Relaxed structures from a DFT study of an N dangling bond (backed by two Si) near the interface of Si4O5N2 on Si(001)

They can include metastable forms and reference structures, such as a clean host or a free molecule. Learned potentials proposed many of the starting structures, and made any amorphous part.

A periodic cell (H5N22O54Si154, charge -1), relaxed in r2SCAN:
235
Lattice="11.5491 0 0 0 11.5491 0 -0.5436 -0.5228 28.8671" pbc="T T T"
O 10.915 7.31 0.138
O 3.305 11.329 0.339
O 0.396 11.354 0.313
Si 10.3 11.422 0.501
Si 2.2 3.558 0.644
Si 9.306 3.847 0.555
O 5.146 6.034 0.591
Si 4.564 7.544 0.645
Si 4.95 11.258 0.622
Si 5.194 3.29 0.812
Si 9.478 7.45 0.978
Si 2.263 7.594 1.005
Si 1.846 11.355 1.129
Si 9.564 1.796 1.811
O 5.533 8.072 1.851
Si 5.471 5.241 2.029
Si 1.793 5.529 2.013
Si 9.555 9.576 1.954
Si 5.488 1.467 2.131
Si 1.843 1.834 2.235
Si 9.385 5.523 2.215
Si 5.533 9.666 2.284
Si 1.821 9.422 2.382
Si 7.586 1.724 3.26
Si 11.356 1.863 3.41
Si 7.395 5.608 3.405
Si 11.405 5.562 3.422
Si 7.619 9.651 3.384
Si 3.648 5.565 3.499
Si 11.338 9.458 3.512
Si 3.702 1.727 3.631
Si 3.69 9.572 3.742
Si 7.498 3.655 4.729
Si 7.499 7.61 4.7
Si 7.583 -0.066 4.813
Si 11.356 7.5 4.81
Si 11.363 11.451 4.782
Si 3.7 3.692 4.912
Si 11.38 3.707 4.857
Si 3.699 7.516 4.872
Si 3.643 11.452 5.055
Si 9.408 7.534 6.135
Si 9.477 -0.104 6.191
Si 1.747 3.686 6.235
Si 5.646 3.676 6.213
Si 9.415 3.704 6.161
Si 1.736 7.536 6.186
Si 5.642 7.557 6.183
Si 5.661 11.428 6.222
Si 1.667 -0.111 6.254
Si 9.419 5.632 7.541
Si 1.709 9.477 7.536
Si 9.445 9.48 7.509
Si 1.725 1.784 7.614
Si 5.628 1.77 7.593
Si 9.454 1.796 7.57
Si 1.746 5.631 7.578
Si 5.65 5.629 7.553
Si 5.619 9.483 7.552
Si 3.681 1.756 8.923
Si 7.537 1.763 8.946
Si 3.699 5.636 8.917
Si 11.355 5.634 8.927
Si 3.65 9.498 8.872
Si 7.539 9.492 8.912
Si 11.357 9.487 8.905
Si 11.365 1.783 8.96
Si 7.534 5.633 8.951
Si -0.174 -0.159 10.314
Si 3.661 -0.166 10.287
Si 7.526 -0.158 10.323
Si -0.174 3.699 10.297
Si 3.686 3.68 10.264
Si 7.523 3.685 10.28
Si -0.173 7.589 10.275
Si 3.662 7.599 10.257
Si 7.533 7.585 10.283
Si 9.438 3.647 11.623
Si 1.772 3.662 11.64
Si 5.599 3.688 11.634
Si 9.464 7.609 11.633
Si 5.585 7.663 11.613
Si 1.764 -0.169 11.691
Si 5.567 -0.158 11.668
Si 9.457 -0.153 11.688
Si 1.748 7.562 11.658
Si 9.483 5.617 12.848
Si 5.539 5.699 12.853
Si 5.564 1.762 13.023
Si 1.756 5.59 12.968
Si 1.746 1.758 13.065
Si 9.444 1.763 13.062
Si 1.803 9.463 13.086
Si 5.617 9.525 13.118
Si 9.45 9.496 13.082
Si 7.518 5.778 14.048
Si -0.213 5.439 14.258
Si 3.696 5.678 14.314
Si -0.183 1.709 14.449
Si 7.482 1.728 14.39
Si 3.674 1.813 14.443
Si -0.152 9.418 14.409
Si 3.713 9.46 14.536
Si 7.558 9.626 14.524
Si 7.333 3.863 15.294
Si -0.127 7.361 15.541
Si 7.534 7.548 15.6
Si 3.611 3.812 15.749
Si -0.185 -0.238 15.819
Si 3.732 -0.1 15.826
Si -0.264 3.614 15.846
Si 3.735 7.473 15.885
Si 7.62 -0.013 16.067
Si 9.067 3.861 16.765
Si 5.623 4.446 16.805
Si 9.487 7.079 16.797
Si 1.683 6.881 16.945
Si 1.745 0.167 17.04
H 1.726 1.665 17.039
Si 5.785 6.8 16.96
Si 1.705 4.369 17.079
Si 5.576 -0.042 17.323
N 9.291 5.426 17.431
Si 9.681 -0.041 17.491
O 8.296 2.754 17.781
O 1.369 7.857 18.233
O 5.359 10.105 18.212
O 6.038 3.95 18.348
N 5.645 1.341 18.437
N 9.773 7.632 18.427
O 10.242 1.116 18.54
O 2 3.678 18.541
O 6.297 6.968 18.511
O 9.466 10.228 18.464
Si 6.896 2.595 18.616
Si 9.708 6.003 18.975
Si 1.841 -0.062 19.381
Si 9.383 8.932 19.437
O 11.146 5.449 19.467
N 3.559 -0.11 19.619
O 3.414 8.661 19.564
Si 4.425 9.933 19.561
Si 1.804 8.364 19.705
Si 4.536 1.315 19.809
Si 7.141 7.049 19.905
N 1.044 1.478 19.957
Si 1.921 3.036 20.04
N 7.793 8.661 20.022
Si 10.866 1.319 20.051
O 7.399 2.316 20.116
N 8.485 5.917 20.14
N 1.185 9.984 20.067
N 3.483 2.518 20.578
O 1.363 7.094 20.682
O 7.556 -0.302 20.808
O 10.369 9.025 20.769
O 5.411 9.704 20.818
O 10.598 -0.016 20.911
O 10.139 2.496 20.898
Si 0.438 5.694 20.858
H 6.123 6.828 20.931
O 1.319 4.284 20.951
Si 7.016 9.742 21.081
Si 7.048 1.183 21.248
Si -0.104 10.188 21.199
N 5.366 1.153 21.355
Si 9.027 5.657 21.765
N 10.737 5.897 22.03
H 2.897 0.526 22.097
Si 3.877 1.615 22.091
O 8.623 4.156 22.232
Si 9.258 2.678 22.278
O 7.996 1.655 22.463
O 8.055 6.696 22.547
O 7.318 9.28 22.614
O 0.544 10.384 22.677
Si 7.218 7.822 23.33
O 5.624 7.458 23.367
O 10.181 2.422 23.563
O 3.963 2.039 23.659
Si 11.023 6.187 23.748
O 10.671 7.808 23.987
Si 1.01 10.872 24.184
H 7.069 4.384 24.332
N 0.882 5.591 24.307
O 2.514 -0.068 24.382
O 9.637 5.555 24.425
O 3.216 8.104 24.355
O 0.053 0.533 24.654
Si 4.691 7.522 24.691
Si 3.577 1.041 24.928
N 7.815 7.749 24.931
Si 10.496 1.665 24.95
N 0.868 9.451 25.119
N 7.113 4.949 25.169
Si 8.396 6.082 25.303
Si 10.877 8.737 25.291
O 4.916 0.272 25.426
O 4.612 6.036 25.369
O 9.785 9.922 25.449
O 9.202 0.928 25.603
Si 2.183 8.472 25.577
N 5.368 8.63 25.832
Si 1.34 5.58 25.882
O 10.999 2.771 25.994
Si 7.05 8.834 26.042
N 7.269 10.558 26.035
O 3.037 1.951 26.149
Si 5.735 5.152 26.16
Si 8.899 11.022 26.244
O 1.897 7.072 26.329
O 2.467 4.489 26.415
Si 5.933 -0.072 26.656
O 10.881 7.883 26.664
O 2.946 9.416 26.652
N 5.097 3.681 26.792
N 8.868 6.147 26.937
Si 3.389 3.316 26.997
N 0.027 5.248 27.028
Si 4.434 9.123 27.168
O 6.494 1.306 27.305
Si -0.376 3.626 27.345
O 6.288 6.037 27.422
Si 10.472 6.491 27.396
O 7.454 8.384 27.559
O 9.219 11.028 27.845
Si 6.077 2.764 27.916
Si 7.63 6.793 27.931
N 5.095 10.555 27.887
O 0.709 2.803 28.217
O 4.373 7.924 28.239
O 9.898 3.593 28.322
O 7.429 3.452 28.484
H 1.188 7.337 28.53
N 3.191 2.993 28.727

A periodic cell (H5N22O54Si154, charge +1), relaxed in r2SCAN:
235
Lattice="11.5491 0 0 0 11.5491 0 -0.5436 -0.5228 28.8671" pbc="T T T"
O 10.914 7.314 0.133
O 0.391 11.354 0.337
O 3.307 11.338 0.369
Si 9.3 3.852 0.537
Si 10.292 11.428 0.49
Si 2.195 3.554 0.629
O 5.149 6.032 0.597
Si 4.573 7.546 0.636
Si 4.957 11.273 0.608
Si 5.189 3.284 0.79
Si 9.473 7.451 0.961
Si 2.268 7.59 0.988
Si 1.842 11.358 1.133
Si 9.557 1.803 1.815
O 5.542 8.082 1.842
Si 5.473 5.237 2.027
Si 1.793 5.531 2.02
Si 9.543 9.573 1.955
Si 5.495 1.478 2.142
Si 9.387 5.527 2.211
Si 1.834 1.844 2.253
Si 5.534 9.666 2.296
Si 1.815 9.404 2.387
Si 7.589 1.726 3.266
Si 11.347 1.866 3.411
Si 7.4 5.601 3.401
Si 11.402 5.557 3.415
Si 7.618 9.654 3.392
Si 3.647 5.552 3.494
Si 11.327 9.466 3.504
Si 3.702 1.725 3.628
Si 3.679 9.567 3.741
Si 7.498 3.658 4.735
Si 7.5 7.607 4.699
Si 7.584 -0.065 4.822
Si 11.359 7.5 4.807
Si 11.361 11.449 4.79
Si 3.696 3.689 4.921
Si 11.375 3.712 4.865
Si 3.701 7.504 4.874
Si 3.646 11.443 5.06
Si 9.407 7.536 6.128
Si 9.473 -0.101 6.197
Si 1.744 3.684 6.236
Si 5.645 3.674 6.213
Si 9.413 3.704 6.163
Si 1.736 7.537 6.18
Si 5.643 7.556 6.179
Si 5.662 11.43 6.225
Si 1.665 -0.109 6.255
Si 5.642 5.629 7.55
Si 9.421 5.634 7.536
Si 1.717 9.475 7.536
Si 9.446 9.479 7.506
Si 1.725 1.785 7.616
Si 5.624 1.773 7.596
Si 9.455 1.799 7.573
Si 1.744 5.631 7.575
Si 5.619 9.482 7.55
Si 3.68 1.756 8.924
Si 7.537 1.762 8.943
Si 3.697 5.638 8.913
Si 7.533 5.636 8.941
Si 11.353 5.638 8.921
Si 3.654 9.498 8.872
Si 7.539 9.492 8.906
Si 11.357 9.488 8.898
Si 11.363 1.782 8.958
Si -0.17 -0.159 10.306
Si 3.663 -0.164 10.286
Si 7.526 -0.157 10.314
Si -0.173 3.702 10.288
Si 3.68 3.684 10.258
Si 7.52 3.689 10.269
Si -0.17 7.59 10.266
Si 3.661 7.597 10.253
Si 7.531 7.584 10.273
Si 9.437 3.648 11.611
Si 1.768 3.665 11.636
Si 5.597 3.691 11.626
Si 9.463 7.612 11.623
Si 5.586 7.664 11.609
Si 1.762 -0.169 11.688
Si 5.57 -0.159 11.664
Si 9.458 -0.154 11.675
Si 1.747 7.567 11.654
Si 9.483 5.618 12.832
Si 5.531 5.699 12.844
Si 5.564 1.767 13.013
Si 9.446 1.761 13.045
Si 1.755 5.596 12.957
Si 1.746 1.759 13.054
Si 1.805 9.464 13.081
Si 5.616 9.525 13.11
Si 9.45 9.497 13.069
Si 7.518 5.778 14.042
Si -0.215 5.441 14.251
Si 3.691 5.682 14.313
Si -0.186 1.708 14.443
Si 7.486 1.726 14.383
Si 3.672 1.813 14.438
Si -0.156 9.421 14.404
Si 3.714 9.463 14.532
Si 7.559 9.628 14.517
Si 7.326 3.862 15.28
Si -0.125 7.363 15.531
Si 7.532 7.55 15.587
Si 3.609 3.811 15.739
Si -0.182 -0.236 15.809
Si 3.731 -0.098 15.819
Si -0.26 3.616 15.83
Si 3.734 7.479 15.879
Si 7.62 -0.012 16.057
Si 9.063 3.859 16.761
Si 5.622 4.449 16.8
Si 9.486 7.077 16.794
Si 1.68 6.885 16.945
Si 1.744 0.169 17.039
H 1.717 1.667 17.019
Si 5.785 6.805 16.958
Si 1.706 4.37 17.078
Si 5.575 -0.04 17.324
N 9.291 5.423 17.418
Si 9.685 -0.04 17.493
O 8.293 2.752 17.765
O 1.363 7.862 18.224
O 5.358 10.105 18.199
O 6.042 3.952 18.335
N 5.644 1.344 18.427
N 9.768 7.631 18.415
O 9.463 10.224 18.449
O 10.243 1.119 18.532
O 1.999 3.674 18.53
O 6.303 6.97 18.5
Si 6.896 2.594 18.613
Si 9.705 6.003 18.972
Si 1.842 -0.06 19.384
Si 9.38 8.932 19.431
O 11.145 5.45 19.454
O 3.413 8.66 19.547
N 3.56 -0.109 19.606
Si 4.425 9.931 19.553
Si 1.804 8.366 19.7
Si 4.535 1.316 19.805
N 1.044 1.478 19.949
Si 7.139 7.052 19.903
Si 10.866 1.32 20.049
Si 1.921 3.036 20.037
N 7.792 8.661 20.015
O 7.402 2.315 20.107
N 8.481 5.917 20.132
N 1.185 9.985 20.061
N 3.484 2.52 20.57
O 1.361 7.095 20.671
O 7.555 -0.302 20.797
Si 0.438 5.694 20.848
O 10.371 9.022 20.757
O 5.411 9.703 20.808
O 10.597 -0.017 20.903
O 10.138 2.499 20.89
O 1.317 4.285 20.941
H 6.116 6.828 20.923
Si 7.015 9.745 21.075
Si 7.049 1.183 21.243
Si -0.106 10.187 21.193
N 5.367 1.156 21.348
Si 9.024 5.655 21.757
N 10.736 5.896 22.022
H 2.897 0.531 22.093
Si 3.879 1.619 22.086
O 8.62 4.157 22.226
Si 9.256 2.68 22.271
O 7.999 1.653 22.457
O 8.056 6.695 22.542
O 7.317 9.281 22.607
O 0.543 10.377 22.671
Si 7.217 7.824 23.321
O 5.623 7.461 23.363
O 10.183 2.429 23.555
O 3.964 2.04 23.656
Si 11.017 6.194 23.737
O 10.67 7.812 23.979
Si 1.009 10.871 24.173
H 7.063 4.386 24.326
N 0.88 5.603 24.308
O 2.514 -0.073 24.377
O 9.642 5.555 24.425
O 3.213 8.111 24.356
O 0.05 0.53 24.643
Si 4.688 7.527 24.682
Si 3.574 1.039 24.916
Si 10.498 1.665 24.936
N 7.813 7.749 24.925
N 0.866 9.455 25.118
N 7.111 4.948 25.165
Si 8.394 6.083 25.292
Si 10.876 8.74 25.283
O 4.912 0.274 25.427
O 4.605 6.042 25.367
O 9.782 9.923 25.447
O 9.205 0.936 25.602
Si 2.179 8.479 25.576
N 5.368 8.634 25.827
Si 1.339 5.588 25.884
O 11.013 2.769 25.982
Si 7.052 8.836 26.033
N 7.271 10.56 26.034
O 3.033 1.946 26.144
Si 5.731 5.158 26.148
Si 8.9 11.029 26.231
O 1.895 7.077 26.333
O 2.459 4.491 26.419
Si 5.937 -0.068 26.644
O 10.878 7.884 26.658
O 2.941 9.419 26.662
N 5.091 3.685 26.785
N 8.863 6.144 26.932
Si 3.386 3.313 26.975
N 0.025 5.249 27.029
Si 4.434 9.127 27.157
O 6.501 1.308 27.303
Si -0.383 3.625 27.328
O 6.28 6.035 27.421
Si 10.465 6.494 27.385
O 7.45 8.387 27.556
O 9.222 11.036 27.84
Si 6.075 2.766 27.894
Si 7.623 6.795 27.916
N 5.094 10.561 27.886
O 0.691 2.802 28.223
O 4.378 7.938 28.243
O 9.884 3.583 28.302
O 7.41 3.461 28.496
H 1.185 7.338 28.518
N 3.184 2.989 28.723

A periodic cell (H5N22O54Si154, net moment 1 μB), relaxed in r2SCAN:
235
Lattice="11.5491 0 0 0 11.5491 0 -0.5436 -0.5228 28.8671" pbc="T T T"
O 10.912 7.309 0.134
O 0.391 11.352 0.328
O 3.305 11.333 0.359
Si 9.301 3.847 0.543
Si 10.293 11.423 0.496
Si 2.195 3.554 0.637
O 5.146 6.031 0.595
Si 4.567 7.544 0.641
Si 4.952 11.265 0.615
Si 5.189 3.284 0.8
Si 9.474 7.448 0.968
Si 2.265 7.589 0.996
Si 1.842 11.355 1.133
Si 9.559 1.798 1.813
O 5.538 8.076 1.846
Si 5.471 5.236 2.028
Si 1.792 5.528 2.019
Si 9.547 9.572 1.954
Si 5.491 1.471 2.139
Si 1.837 1.838 2.248
Si 9.386 5.522 2.211
Si 5.533 9.664 2.292
Si 1.816 9.409 2.385
Si 7.588 1.722 3.264
Si 11.349 1.862 3.412
Si 7.398 5.601 3.402
Si 11.402 5.556 3.418
Si 7.618 9.65 3.389
Si 3.647 5.554 3.497
Si 11.33 9.46 3.508
Si 3.702 1.723 3.63
Si 3.683 9.566 3.742
Si 7.498 3.654 4.733
Si 7.499 7.605 4.7
Si 7.584 -0.068 4.819
Si 11.357 7.497 4.808
Si 11.361 11.447 4.787
Si 3.698 3.687 4.918
Si 11.376 3.708 4.862
Si 3.7 7.506 4.873
Si 3.644 11.444 5.059
Si 9.406 7.532 6.131
Si 9.474 -0.105 6.195
Si 1.745 3.682 6.236
Si 5.646 3.672 6.214
Si 9.414 3.701 6.163
Si 1.735 7.534 6.183
Si 5.643 7.554 6.181
Si 5.662 11.426 6.224
Si 1.665 -0.112 6.255
Si 9.42 5.63 7.538
Si 1.713 9.473 7.536
Si 9.446 9.477 7.508
Si 1.724 1.782 7.616
Si 5.626 1.768 7.595
Si 9.454 1.794 7.572
Si 1.744 5.628 7.577
Si 5.645 5.626 7.551
Si 5.619 9.479 7.551
Si 3.68 1.753 8.923
Si 7.537 1.759 8.945
Si 3.698 5.634 8.915
Si 7.534 5.632 8.946
Si 11.354 5.633 8.924
Si 3.652 9.495 8.872
Si 7.539 9.488 8.909
Si 11.357 9.485 8.902
Si 11.364 1.779 8.96
Si -0.172 -0.162 10.311
Si 3.662 -0.168 10.286
Si 7.526 -0.16 10.319
Si -0.173 3.698 10.293
Si 3.683 3.679 10.261
Si 7.521 3.684 10.274
Si -0.172 7.587 10.271
Si 3.661 7.595 10.255
Si 7.532 7.582 10.278
Si 9.438 3.645 11.617
Si 1.77 3.66 11.638
Si 5.598 3.687 11.63
Si 9.464 7.607 11.628
Si 5.585 7.661 11.611
Si 1.763 -0.172 11.69
Si 5.568 -0.161 11.666
Si 9.458 -0.157 11.682
Si 1.748 7.561 11.656
Si 9.482 5.615 12.841
Si 5.535 5.696 12.848
Si 5.564 1.761 13.018
Si 1.755 5.59 12.963
Si 1.746 1.755 13.06
Si 9.445 1.76 13.054
Si 1.804 9.461 13.084
Si 5.616 9.522 13.114
Si 9.45 9.494 13.076
Si 7.517 5.776 14.045
Si -0.214 5.437 14.255
Si 3.693 5.677 14.313
Si -0.184 1.706 14.446
Si 7.483 1.725 14.386
Si 3.673 1.811 14.44
Si -0.154 9.416 14.407
Si 3.713 9.459 14.534
Si 7.558 9.624 14.521
Si 7.33 3.86 15.287
Si -0.127 7.359 15.536
Si 7.533 7.546 15.594
Si 3.61 3.809 15.744
Si -0.184 -0.24 15.814
Si 3.731 -0.101 15.822
Si -0.263 3.612 15.839
Si 3.734 7.473 15.882
Si 7.62 -0.015 16.063
Si 9.065 3.858 16.763
Si 5.622 4.445 16.801
Si 9.486 7.075 16.795
Si 1.681 6.88 16.945
Si 1.744 0.165 17.039
H 1.722 1.663 17.028
Si 5.785 6.799 16.958
Si 1.705 4.367 17.078
Si 5.575 -0.044 17.323
N 9.289 5.422 17.425
Si 9.682 -0.044 17.492
O 8.294 2.749 17.772
O 1.366 7.856 18.227
O 5.357 10.103 18.205
O 6.04 3.949 18.341
N 5.644 1.34 18.432
N 9.769 7.629 18.421
O 10.241 1.114 18.537
O 1.999 3.673 18.535
O 6.298 6.967 18.505
O 9.462 10.223 18.456
Si 6.895 2.592 18.614
Si 9.706 6 18.973
Si 1.84 -0.063 19.381
Si 9.38 8.93 19.433
O 11.144 5.447 19.461
N 3.559 -0.112 19.612
O 3.413 8.658 19.555
Si 4.424 9.93 19.556
Si 1.803 8.362 19.702
Si 4.534 1.313 19.807
Si 7.139 7.048 19.903
N 1.043 1.476 19.953
Si 1.92 3.034 20.038
N 7.792 8.659 20.018
Si 10.865 1.317 20.051
O 7.399 2.314 20.111
N 8.482 5.915 20.136
N 1.183 9.982 20.062
N 3.482 2.517 20.574
O 1.361 7.092 20.676
O 7.554 -0.304 20.802
O 10.368 9.021 20.762
O 5.409 9.701 20.813
O 10.598 -0.018 20.91
O 10.137 2.495 20.894
O 1.317 4.282 20.946
Si 0.437 5.692 20.854
H 6.118 6.826 20.926
Si 7.014 9.741 21.078
Si 7.047 1.181 21.245
Si -0.105 10.184 21.195
N 5.365 1.152 21.352
Si 9.024 5.654 21.761
N 10.735 5.895 22.026
H 2.896 0.526 22.095
Si 3.876 1.615 22.088
O 8.62 4.155 22.228
Si 9.255 2.677 22.274
O 7.996 1.651 22.46
O 8.053 6.692 22.545
O 7.315 9.278 22.611
O 0.545 10.373 22.673
Si 7.215 7.82 23.325
O 5.621 7.458 23.366
O 10.178 2.425 23.561
O 3.961 2.037 23.658
Si 11.02 6.188 23.743
O 10.665 7.808 23.982
Si 1.008 10.866 24.177
H 7.064 4.383 24.329
N 0.88 5.597 24.307
O 2.512 -0.074 24.381
O 9.638 5.553 24.426
O 3.212 8.106 24.358
O 0.048 0.527 24.642
Si 4.687 7.523 24.687
Si 3.573 1.037 24.922
Si 10.497 1.662 24.942
N 7.811 7.747 24.928
N 0.864 9.45 25.119
N 7.109 4.946 25.168
Si 8.393 6.08 25.296
Si 10.873 8.735 25.285
O 4.912 0.271 25.428
O 4.606 6.037 25.369
O 9.781 9.919 25.45
O 9.204 0.931 25.605
Si 2.178 8.472 25.579
N 5.366 8.631 25.83
Si 1.337 5.583 25.88
O 11.013 2.763 25.987
Si 7.049 8.833 26.037
N 7.268 10.557 26.036
O 3.033 1.945 26.148
Si 5.731 5.154 26.154
Si 8.898 11.024 26.238
O 1.895 7.071 26.336
O 2.46 4.487 26.417
Si 5.933 -0.072 26.65
O 10.877 7.88 26.66
O 2.94 9.415 26.659
N 5.091 3.681 26.788
N 8.863 6.143 26.934
Si 3.384 3.312 26.985
N 0.024 5.246 27.029
Si 4.432 9.123 27.162
O 6.496 1.305 27.305
Si -0.381 3.622 27.333
O 6.281 6.034 27.422
Si 10.466 6.489 27.389
O 7.45 8.384 27.558
O 9.219 11.029 27.843
Si 6.073 2.763 27.904
Si 7.624 6.792 27.922
N 5.092 10.557 27.887
O 0.695 2.801 28.224
O 4.374 7.931 28.243
O 9.885 3.58 28.303
O 7.414 3.456 28.494
H 1.185 7.335 28.524
N 3.185 2.988 28.725

A periodic cell (H5N22O54Si154, charge -1), relaxed in HSE06:
235
Lattice="11.5491 0 0 0 11.5491 0 -0.5436 -0.5228 28.8671" pbc="T T T"
O 10.916 7.295 0.13
O 0.389 11.353 0.338
O 3.299 11.321 0.357
Si 10.296 11.418 0.521
Si 9.306 3.831 0.553
O 5.145 6.039 0.61
Si 4.942 11.252 0.628
Si 2.198 3.563 0.655
Si 4.563 7.546 0.668
Si 5.174 3.294 0.816
Si 9.484 7.443 0.97
Si 2.264 7.587 1.03
Si 1.842 11.353 1.144
Si 9.567 1.792 1.826
O 5.532 8.073 1.87
Si 5.465 5.24 2.04
Si 1.798 5.524 2.035
Si 9.559 9.566 1.963
Si 5.48 1.468 2.131
Si 1.847 1.835 2.244
Si 9.389 5.516 2.209
Si 5.53 9.666 2.296
Si 1.818 9.42 2.396
Si 7.582 1.721 3.262
Si 11.359 1.861 3.42
Si 7.399 5.601 3.407
Si 11.403 5.557 3.429
Si 7.62 9.646 3.388
Si 3.65 5.565 3.515
Si 11.336 9.453 3.524
Si 3.704 1.725 3.639
Si 3.689 9.572 3.752
Si 7.499 3.65 4.731
Si 7.501 7.604 4.701
Si 7.584 -0.068 4.815
Si 11.355 7.494 4.816
Si 11.364 11.449 4.787
Si 3.703 3.688 4.92
Si 11.379 3.705 4.865
Si 3.7 7.515 4.881
Si 3.643 11.452 5.063
Si 9.406 7.53 6.138
Si 9.476 -0.105 6.192
Si 1.748 3.684 6.239
Si 5.649 3.673 6.217
Si 9.414 3.7 6.164
Si 1.735 7.533 6.19
Si 5.645 7.554 6.185
Si 5.663 11.425 6.224
Si 1.666 -0.113 6.258
Si 9.419 5.628 7.542
Si 1.71 9.475 7.536
Si 9.445 9.478 7.508
Si 1.724 1.782 7.615
Si 5.63 1.766 7.594
Si 9.455 1.793 7.572
Si 1.746 5.629 7.581
Si 5.651 5.627 7.554
Si 5.622 9.481 7.553
Si 3.682 1.753 8.921
Si 7.539 1.759 8.946
Si 3.7 5.634 8.916
Si 11.354 5.632 8.926
Si 3.651 9.496 8.87
Si 7.541 9.49 8.91
Si 11.357 9.487 8.903
Si 11.365 1.78 8.96
Si 7.535 5.631 8.951
Si -0.173 -0.161 10.312
Si 3.662 -0.168 10.284
Si 7.527 -0.16 10.322
Si -0.173 3.698 10.294
Si 3.687 3.678 10.259
Si 7.524 3.682 10.276
Si -0.173 7.589 10.271
Si 3.662 7.598 10.253
Si 7.535 7.584 10.28
Si 9.439 3.646 11.617
Si 1.773 3.661 11.634
Si 5.6 3.684 11.626
Si 9.465 7.61 11.628
Si 5.585 7.664 11.607
Si 1.765 -0.171 11.688
Si 5.568 -0.161 11.664
Si 9.459 -0.154 11.684
Si 1.748 7.562 11.652
Si 9.486 5.616 12.838
Si 5.54 5.696 12.839
Si 5.566 1.76 13.016
Si 1.758 5.591 12.96
Si 1.747 1.758 13.057
Si 9.446 1.763 13.055
Si 1.803 9.462 13.082
Si 5.618 9.523 13.113
Si 9.45 9.495 13.078
Si 7.518 5.777 14.031
Si -0.21 5.441 14.248
Si 3.7 5.675 14.3
Si -0.182 1.712 14.44
Si 7.483 1.726 14.381
Si 3.675 1.812 14.432
Si -0.153 9.418 14.404
Si 3.714 9.456 14.527
Si 7.558 9.626 14.518
Si 7.336 3.865 15.279
Si -0.125 7.359 15.535
Si 7.537 7.54 15.583
Si 3.613 3.812 15.734
Si -0.187 -0.232 15.808
Si 3.728 -0.1 15.813
Si -0.264 3.619 15.833
Si 3.743 7.465 15.869
Si 7.617 -0.01 16.059
Si 9.065 3.863 16.754
Si 5.625 4.446 16.785
Si 9.485 7.069 16.785
Si 5.793 6.795 16.948
Si 1.693 6.873 16.927
Si 1.743 0.184 17.023
H 1.724 1.683 17
Si 1.708 4.367 17.062
Si 5.567 -0.036 17.314
N 9.294 5.423 17.428
Si 9.678 -0.038 17.482
O 8.287 2.749 17.755
O 1.396 7.843 18.219
O 5.351 10.116 18.201
O 6.034 3.944 18.324
N 5.635 1.346 18.421
N 9.757 7.634 18.409
O 9.46 10.225 18.441
O 10.237 1.11 18.538
O 1.996 3.681 18.525
O 6.31 6.972 18.494
Si 6.891 2.592 18.596
Si 9.704 6.011 18.97
Si 1.84 -0.053 19.363
Si 9.381 8.938 19.42
O 11.139 5.465 19.466
N 3.556 -0.101 19.603
O 3.42 8.669 19.56
Si 4.424 9.944 19.552
Si 1.814 8.364 19.69
Si 4.53 1.323 19.794
N 1.042 1.484 19.938
Si 7.146 7.061 19.893
Si 10.868 1.313 20.046
Si 1.917 3.043 20.025
N 7.796 8.672 20.015
N 1.192 9.986 20.041
O 7.398 2.307 20.091
N 8.486 5.932 20.138
N 3.476 2.521 20.566
O 1.365 7.102 20.67
O 10.379 9.028 20.739
O 7.551 -0.299 20.822
O 5.411 9.716 20.804
O 10.617 -0.022 20.904
O 10.141 2.476 20.907
O 1.315 4.293 20.932
Si 0.437 5.706 20.851
H 6.12 6.844 20.915
Si 7.012 9.745 21.078
Si 7.041 1.19 21.234
Si -0.09 10.181 21.18
N 5.361 1.166 21.334
Si 9.028 5.666 21.761
N 10.738 5.914 22.025
H 2.897 0.522 22.081
Si 3.873 1.615 22.076
O 8.64 4.16 22.213
Si 9.253 2.677 22.278
O 7.978 1.673 22.45
O 8.04 6.69 22.542
O 7.301 9.269 22.605
O 0.561 10.362 22.658
Si 7.202 7.815 23.324
O 5.61 7.455 23.369
O 3.965 2.027 23.645
O 10.151 2.413 23.578
Si 11.015 6.192 23.746
O 10.664 7.809 24
Si 1.009 10.86 24.167
H 7.067 4.377 24.341
N 0.869 5.59 24.305
O 2.502 -0.06 24.372
O 9.624 5.561 24.408
O 3.214 8.091 24.364
O 0.032 0.509 24.618
Si 4.689 7.515 24.699
Si 3.575 1.038 24.918
N 7.797 7.747 24.925
Si 10.491 1.644 24.951
N 0.869 9.445 25.113
N 7.112 4.947 25.172
Si 8.389 6.087 25.293
Si 10.879 8.732 25.302
O 4.904 0.258 25.425
O 4.62 6.032 25.377
O 9.779 9.904 25.486
O 9.209 0.909 25.623
Si 2.177 8.457 25.58
N 5.359 8.624 25.841
Si 1.33 5.569 25.877
O 11.024 2.733 25.999
Si 7.04 8.83 26.043
N 7.262 10.553 26.048
O 3.048 1.954 26.138
Si 5.741 5.149 26.167
O 1.887 7.057 26.327
Si 8.894 11.01 26.268
O 2.457 4.479 26.404
Si 5.916 -0.081 26.659
O 10.899 7.87 26.668
O 2.938 9.394 26.661
N 5.094 3.683 26.8
N 8.871 6.154 26.923
Si 3.386 3.316 26.993
N 0.016 5.229 27.018
Si 4.426 9.113 27.178
O 6.463 1.3 27.308
Si -0.386 3.607 27.341
O 6.299 6.026 27.429
Si 10.473 6.481 27.389
O 7.45 8.377 27.555
Si 6.061 2.756 27.924
Si 7.638 6.791 27.923
N 5.081 10.547 27.891
O 9.208 11.02 27.869
O 0.685 2.811 28.25
O 9.867 3.567 28.288
O 4.367 7.928 28.263
O 7.409 3.422 28.517
H 1.196 7.31 28.549
N 3.179 2.999 28.723
